Relaxed structures: P63/mmc Ru(0001) on P-3m1 MgO2H2(0001)

4 cells of Ru(0001) on 3 of MgO2H2(0001), with [2-1-10] along [1-100]; the film is strained by +0.1% and +0.1% in the plane and +0.1% along its normal. The learned potential PET-MAD placed the film on the substrate, for up to three pairs of terminations. DFT then relaxed up to 6 Å on each side of the interface, with the rest of the substrate held and the rest of the film rigid, and the same atoms of each slab alone.

The interface (H24Mg12O24Ru24), relaxed in r2SCAN+rVV10:
84
Lattice="0 5.4035 0 -4.6796 -2.7018 0 0 0 44.8" pbc="T T F"
H -4.668 0.891 7.053
H -1.549 0.891 7.053
H -3.109 3.593 7.053
O -4.675 0.896 8.008
O -1.555 0.896 8.008
O -3.115 3.598 8.008
Mg -3.115 -0.004 9.032
Mg -4.675 2.698 9.032
Mg -1.555 2.698 9.032
O -4.673 -0.906 10.078
O -3.113 1.796 10.078
O -1.553 4.498 10.078
H -4.678 -0.904 11.037
H -3.118 1.798 11.037
H -1.558 4.5 11.037
H -3.12 -1.801 11.658
H -1.56 0.901 11.658
H 0 3.602 11.658
O -3.12 -1.801 12.623
O -1.56 0.901 12.623
O 0 3.602 12.623
Mg -3.12 0 13.661
Mg 0 0 13.661
Mg -1.56 2.702 13.661
O -1.56 -0.901 14.698
O -3.12 1.801 14.698
O 0 1.801 14.698
H -1.56 -0.901 15.663
H -3.12 1.801 15.663
H 0 1.801 15.663
H -3.12 -1.801 16.232
H -1.56 0.901 16.232
H 0 3.602 16.232
O -3.12 -1.801 17.197
O -1.56 0.901 17.197
O 0 3.602 17.197
Mg -3.12 0 18.234
Mg 0 0 18.234
Mg -1.56 2.702 18.234
O -1.56 -0.901 19.272
O -3.12 1.801 19.272
O 0 1.801 19.272
H -0.013 1.725 20.23
H -3.179 1.849 20.23
H -1.489 4.531 20.23
H -3.035 -1.736 20.872
H -4.663 0.793 20.873
H -1.659 0.939 20.87
O -3.105 -1.793 21.829
O -4.675 0.883 21.83
O -1.572 0.905 21.827
Mg -4.677 2.7 22.813
Mg -3.118 -0.002 22.912
Mg -1.558 2.7 22.898
O -3.132 1.812 23.901
O -0.002 1.78 23.902
O -1.54 4.51 23.901
H -0.03 1.625 24.852
H -3.232 1.889 24.856
H -1.41 4.579 24.853
Ru -4.614 -0.048 27.195
Ru -2.27 1.286 27.195
Ru -4.617 2.643 27.201
Ru -2.286 3.991 27.195
Ru -3.054 -0.053 29.227
Ru -0.712 1.3 29.232
Ru -3.053 2.646 29.233
Ru -0.717 4 29.232
Ru -4.616 -0.058 31.361
Ru -2.277 1.292 31.361
Ru -4.617 2.643 31.361
Ru -2.277 3.995 31.361
Ru -3.054 -0.053 33.487
Ru -0.714 1.298 33.487
Ru -3.054 2.648 33.487
Ru -0.714 3.999 33.487
Ru -4.612 -0.055 35.638
Ru -2.272 1.296 35.638
Ru -4.612 2.647 35.638
Ru -2.272 3.998 35.638
Ru -3.053 -0.056 37.69
Ru -0.713 1.295 37.69
Ru -3.053 2.646 37.69
Ru -0.713 3.997 37.69

The strained slab of P63/mmc Ru(0001) alone (Ru24), relaxed in r2SCAN+rVV10:
24
Lattice="0 5.4035 0 -4.6796 -2.7018 0 0 0 24" pbc="T T F"
Ru -4.614 -0.06 6.769
Ru -2.275 1.291 6.769
Ru -4.614 2.642 6.769
Ru -2.275 3.992 6.769
Ru -3.052 -0.056 8.802
Ru -0.712 1.295 8.802
Ru -3.052 2.646 8.802
Ru -0.712 3.997 8.802
Ru -4.616 -0.063 10.93
Ru -2.276 1.288 10.93
Ru -4.616 2.639 10.93
Ru -2.276 3.99 10.93
Ru -3.053 -0.058 13.057
Ru -0.714 1.293 13.057
Ru -3.053 2.644 13.057
Ru -0.714 3.995 13.057
Ru -4.612 -0.06 15.208
Ru -2.272 1.291 15.208
Ru -4.612 2.642 15.208
Ru -2.272 3.993 15.208
Ru -3.053 -0.061 17.26
Ru -0.713 1.29 17.26
Ru -3.053 2.641 17.26
Ru -0.713 3.992 17.26
